Relaxed surfaces of BaMoO3 (Pm-3m)

Miller indices refer to the conventional cell with roughly a = 4.0 Å. A slab's termination, or an adsorbate's site, needn't be the most stable one. Unless it was free, the lattice is the bulk crystal's, which may come from another functional.

A (100) slab (4 Ba, 4 Mo and 12 O atoms), relaxed in RPBE with the first 10 atoms held:
20
Lattice="5.8034 0 0 0 5.8034 0 0 0 21.929" pbc="T T F"
O 1.451 1.451 6.677
O 4.353 1.451 6.677
O 1.451 4.353 6.677
O 4.353 4.353 6.677
Mo 2.902 0 6.775
Mo 0 2.902 6.775
Ba 0 0 8.693
O 2.902 0 8.693
O 0 2.902 8.693
Ba 2.902 2.902 8.693
Mo 2.902 0 10.775
O 1.451 1.451 10.775
O 4.353 1.451 10.775
Mo 0 2.902 10.775
O 1.451 4.353 10.775
O 4.353 4.353 10.775
Ba 0 0 12.682
Ba 2.902 2.902 12.682
O 2.902 0 12.768
O 0 2.902 12.768

A (100) slab with C added as an adsorbate (4 Ba, 1 C, 4 Mo and 12 O atoms, net moment 2.2 μB), relaxed in RPBE with the first 10 atoms held:
21
Lattice="5.8034 0 0 0 5.8034 0 0 0 21.929" pbc="T T F"
O 2.902 0 6.699
O 0 2.902 6.699
Ba 0 0 6.778
Ba 2.902 2.902 6.778
Mo 2.902 0 8.693
O 1.451 1.451 8.693
O 4.353 1.451 8.693
Mo 0 2.902 8.693
O 1.451 4.353 8.693
O 4.353 4.353 8.693
O 2.903 0 10.556
O 0 2.902 10.92
Ba 5.8 0 11.071
Ba 2.899 2.902 11.072
Mo 5.8 2.902 12.825
O 1.377 1.521 12.986
O 4.42 1.521 12.985
O 1.377 4.282 12.986
O 4.42 4.282 12.985
Mo 2.897 0 13.417
C 2.897 0 15.131

A (100) slab with C added as an adsorbate (4 Ba, 1 C, 4 Mo and 12 O atoms, net moment 0.2 μB), relaxed in RPBE with the first 10 atoms held:
21
Lattice="5.8034 0 0 0 5.8034 0 0 0 21.929" pbc="T T F"
O 2.902 0 6.699
O 0 2.902 6.699
Ba 0 0 6.778
Ba 2.902 2.902 6.778
Mo 2.902 0 8.693
O 1.451 1.451 8.693
O 4.353 1.451 8.693
Mo 0 2.902 8.693
O 1.451 4.353 8.693
O 4.353 4.353 8.693
O 2.881 0.023 10.785
Ba 5.803 0.016 10.81
Ba 2.886 2.904 10.809
O 5.8 2.905 10.754
Mo 2.984 5.723 12.714
O 4.287 1.42 12.768
Mo 5.712 2.992 12.813
O 1.484 4.425 12.767
O 4.343 4.363 12.941
O 1.482 1.427 13.112
C 0.929 1.981 14.163

A (100) slab (4 Ba, 4 Mo and 12 O atoms), relaxed in RPBE with the first 10 atoms held:
20
Lattice="5.8034 0 0 0 5.8034 0 0 0 21.929" pbc="T T F"
O 2.902 0 6.699
O 0 2.902 6.699
Ba 0 0 6.778
Ba 2.902 2.902 6.778
Mo 2.902 0 8.693
O 1.451 1.451 8.693
O 4.353 1.451 8.693
Mo 0 2.902 8.693
O 1.451 4.353 8.693
O 4.353 4.353 8.693
O 2.902 0 10.736
O 0 2.902 10.737
Ba -0.001 0 10.855
Ba 2.901 2.902 10.855
Mo 2.901 0 12.676
Mo 5.803 2.902 12.677
O 1.45 1.451 12.78
O 4.352 1.451 12.78
O 1.451 4.353 12.78
O 4.353 4.352 12.78

A (100) slab with O added as an adsorbate (4 Ba, 4 Mo and 13 O atoms, net moment 0.1 μB), relaxed in RPBE with the first 10 atoms held:
21
Lattice="5.8034 0 0 0 5.8034 0 0 0 21.929" pbc="T T F"
O 2.902 0 6.699
O 0 2.902 6.699
Ba 0 0 6.778
Ba 2.902 2.902 6.778
Mo 2.902 0 8.693
O 1.451 1.451 8.693
O 4.353 1.451 8.693
Mo 0 2.902 8.693
O 1.451 4.353 8.693
O 4.353 4.353 8.693
O 2.903 5.802 10.632
O 0 2.902 10.769
Ba 0.004 0.001 10.93
Ba 2.901 2.899 10.929
Mo 0.003 2.901 12.694
O 1.462 1.442 12.778
O 4.345 1.439 12.779
O 1.462 4.359 12.778
O 4.345 4.362 12.779
Mo 2.909 0 13.09
O 2.901 0 14.773

A (100) slab with Cl added as an adsorbate (4 Ba, 1 Cl, 4 Mo and 12 O atoms), relaxed in RPBE with the first 10 atoms held:
21
Lattice="5.8034 0 0 0 5.8034 0 0 0 21.929" pbc="T T F"
O 1.451 1.451 6.677
O 4.353 1.451 6.677
O 1.451 4.353 6.677
O 4.353 4.353 6.677
Mo 2.902 0 6.775
Mo 0 2.902 6.775
Ba 0 0 8.693
O 2.902 0 8.693
O 0 2.902 8.693
Ba 2.902 2.902 8.693
O 1.451 4.353 10.628
O 1.451 1.451 10.73
O 4.353 4.353 10.73
O 4.353 1.451 10.807
Mo 0.025 2.927 10.751
Mo 2.877 5.778 10.751
O 0.107 3.009 12.635
O 2.795 5.697 12.635
Ba 5.751 0.053 12.927
Ba 2.954 2.849 12.927
Cl 4.352 1.45 15.219

A (100) slab (4 Ba, 4 Mo and 12 O atoms), relaxed in RPBE with the first 10 atoms held:
20
Lattice="5.8034 0 0 0 5.8034 0 0 0 21.929" pbc="T T F"
O 1.451 1.451 6.677
O 4.353 1.451 6.677
O 1.451 4.353 6.677
O 4.353 4.353 6.677
Mo 2.902 0 6.775
Mo 0 2.902 6.775
Ba 0 0 8.693
O 2.902 0 8.693
O 0 2.902 8.693
Ba 2.902 2.902 8.693
Mo 2.902 0 10.774
O 1.451 1.451 10.777
O 4.353 1.451 10.777
Mo 0 2.902 10.774
O 1.451 4.353 10.777
O 4.353 4.353 10.777
Ba 0 0 12.682
Ba 2.901 2.902 12.682
O 0.001 2.902 12.763
O 2.901 5.803 12.763

A (100) slab with H added as an adsorbate (4 Ba, 1 H, 4 Mo and 12 O atoms), relaxed in RPBE with the first 10 atoms held:
21
Lattice="5.8034 0 0 0 5.8034 0 0 0 21.929" pbc="T T F"
O 2.902 0 6.699
O 0 2.902 6.699
Ba 0 0 6.778
Ba 2.902 2.902 6.778
Mo 2.902 0 8.693
O 1.451 1.451 8.693
O 4.353 1.451 8.693
Mo 0 2.902 8.693
O 1.451 4.353 8.693
O 4.353 4.353 8.693
O 0 2.902 10.623
O 2.902 0 10.757
Ba 0 0 10.902
Ba 2.902 2.902 10.902
Mo 2.902 0 12.692
O 1.458 1.443 12.805
O 4.345 1.443 12.805
O 1.458 4.36 12.805
O 4.345 4.36 12.805
Mo 0 2.902 12.9
H 0 2.902 14.604

A (100) slab with OH added as an adsorbate (4 Ba, 1 H, 4 Mo and 13 O atoms), relaxed in RPBE with the first 10 atoms held:
22
Lattice="5.8034 0 0 0 5.8034 0 0 0 21.929" pbc="T T F"
O 1.451 1.451 6.677
O 4.353 1.451 6.677
O 1.451 4.353 6.677
O 4.353 4.353 6.677
Mo 2.902 0 6.775
Mo 0 2.902 6.775
Ba 0 0 8.693
O 2.902 0 8.693
O 0 2.902 8.693
Ba 2.902 2.902 8.693
O 4.353 1.451 10.609
Mo 2.937 0.036 10.749
O 1.451 1.451 10.728
O 4.352 4.352 10.728
Mo 5.768 2.866 10.751
O 1.451 4.353 10.82
O 3.024 0.123 12.631
O 5.679 2.777 12.638
Ba 2.804 3.01 12.919
Ba 0.108 5.706 12.918
O 1.517 4.419 14.725
H 1.156 4.058 15.548

A (100) slab with OH added as an adsorbate (4 Ba, 1 H, 4 Mo and 13 O atoms, net moment 0.3 μB), relaxed in RPBE with the first 10 atoms held:
22
Lattice="5.8034 0 0 0 5.8034 0 0 0 21.929" pbc="T T F"
O 2.902 0 6.699
O 0 2.902 6.699
Ba 0 0 6.778
Ba 2.902 2.902 6.778
Mo 2.902 0 8.693
O 1.451 1.451 8.693
O 4.353 1.451 8.693
Mo 0 2.902 8.693
O 1.451 4.353 8.693
O 4.353 4.353 8.693
O 0.001 2.901 10.718
O 2.911 5.793 10.714
Ba 0.005 0 10.857
Ba 2.902 2.896 10.858
Mo 5.802 2.903 12.616
O 1.432 1.47 12.742
O 4.37 1.462 12.707
O 1.44 4.335 12.708
O 4.376 4.328 12.745
Mo 2.912 5.792 12.815
O 2.914 5.795 14.74
H 2.353 0.658 15.172

A (310) slab (10 Ba, 10 Mo and 30 O atoms, net moment 1.5 μB), relaxed in r2SCAN with the first 20 atoms held:
50
Lattice="4.0149 0 0 0 12.8829 0 0 0 29.3271" pbc="T T F"
O 0 3.865 12.409
Mo 2.007 3.865 12.409
Ba 0 10.306 12.409
O 2.007 5.797 13.053
O 2.007 12.239 13.053
Ba 0 1.288 13.697
O 0 7.73 13.697
Mo 2.007 7.73 13.697
O 2.007 3.221 14.341
O 2.007 9.662 14.341
Ba 0 5.153 14.986
O 0 11.595 14.986
Mo 2.007 11.595 14.986
O 2.007 0.644 15.63
O 2.007 7.086 15.63
O 0 2.577 16.274
Mo 2.007 2.577 16.274
Ba 0 9.018 16.274
O 2.007 4.509 16.918
O 2.007 10.95 16.918
O 2.007 9.964 8.192
Ba 0 11.554 8.636
O 2.007 0.637 9.296
O 2.007 7.273 9.287
Mo 2.007 8.975 9.74
Ba 0 2.588 9.926
O 0 9.099 9.859
O 2.007 4.339 10.489
O 2.007 11.023 10.578
Ba 0 6.381 10.961
O 0 0.026 11.135
Mo 2.007 0.007 11.131
O 2.007 8.418 11.742
O 2.007 1.901 11.791
Ba 0 0.021 17.591
O 0 6.475 17.629
Mo 2.007 6.498 17.564
O 2.007 8.438 18.238
O 2.007 1.938 18.284
Ba 0 3.787 18.744
Mo 2.007 10.469 18.823
O 0 10.349 18.968
O 2.007 12.25 19.504
O 2.007 6.138 19.691
Mo 2.007 1.257 20.133
Ba 0 7.774 20.053
O 0 1.246 20.193
O 2.007 3.005 21.134
Mo 2.007 4.842 21.103
O 0 5.043 21.146

A (210) slab (12 Ba, 12 Mo and 36 O atoms, net moment 0.8 μB), relaxed in r2SCAN with the first 20 atoms held:
60
Lattice="8.1479 0 0 0 9.0834 0 0 0 25.7039" pbc="T T F"
O 2.037 1.722 11.501
O 6.111 1.722 11.501
O 0 6.264 11.501
Mo 2.037 6.264 11.501
O 4.074 6.264 11.501
Mo 6.111 6.264 11.501
O 2.037 4.437 12.402
O 6.111 4.437 12.402
Ba 0 8.978 12.402
Ba 4.074 8.978 12.402
O 0 2.609 13.302
Mo 2.037 2.609 13.302
O 4.074 2.609 13.302
Mo 6.111 2.609 13.302
O 2.037 7.151 13.302
O 6.111 7.151 13.302
O 2.037 0.782 14.203
O 6.111 0.782 14.203
Ba 0 5.324 14.203
Ba 4.074 5.324 14.203
O 0.05 4.508 7.954
O 4.024 4.508 7.954
Mo 2.037 4.269 8.124
Mo 6.111 4.332 8.091
O 6.111 8.934 8.132
O 2.037 8.903 8.151
O 2.037 2.578 8.794
O 6.111 2.603 8.834
Ba 4.076 7.315 8.773
Ba 8.146 7.315 8.773
O 2.037 5.58 9.526
O 6.111 5.58 9.546
Mo 2.037 0.771 9.686
Mo 6.111 0.805 9.656
O 4.083 0.807 9.795
O 8.139 0.807 9.795
Ba 4.085 3.488 10.65
Ba 8.137 3.488 10.65
O 2.037 8.118 10.673
O 6.111 8.122 10.656
O 0.006 8.055 15.106
Mo 2.037 8.063 15.094
O 4.068 8.055 15.106
Mo 6.111 8.08 15.064
O 2.037 3.527 15.169
O 6.111 3.464 15.189
O 6.111 6.196 15.876
Ba 0.012 1.713 16.049
Ba 4.062 1.713 16.049
O 2.037 6.242 16.021
O 2.037 8.846 16.838
O 0.006 4.483 16.921
O 4.068 4.483 16.921
O 6.111 8.815 16.867
Mo 2.037 4.318 16.997
Mo 6.111 4.548 17.01
Ba 4.09 7.124 17.657
Ba 8.132 7.124 17.657
O 2.037 2.886 17.998
O 6.111 5.455 18.566
